Relaxed crystal structures

NiTiTeO6 (R3), relaxed in r2SCAN+U:
{"group": "R3", "cell": {"a": 5.096, "c": 13.444}, "sites": [["Ti", "3a", 0, 0, -0.005], ["Ni", "3a", 0, 0, 0.1969], ["Te", "3a", 0, 0, 0.5019], ["O", "9b", 0.0536, 0.3224, 0.0953], ["O", "9b", 0.0086, 0.6347, 0.2558]]}

Cu2NiSiO5 (C2/m), relaxed in r2SCAN+U:
{"group": "C2/m", "cell": {"a": 9.594, "b": 6.209, "c": 7.857, "beta": 117.14}, "sites": [["Cu", "4e", 0.25, 0.25, 0], ["Ni", "4i", 0.1075, 0, 0.1966], ["Cu", "4h", 0, 0.254, 0.5], ["Si", "4i", 0.2893, 0, 0.6624], ["O", "4i", 0.1165, 0, 0.4639], ["O", "4i", 0.1234, 0, 0.9468], ["O", "4i", 0.4278, 0, 0.5975], ["O", "8j", 0.2944, 0.214, 0.7808]]}
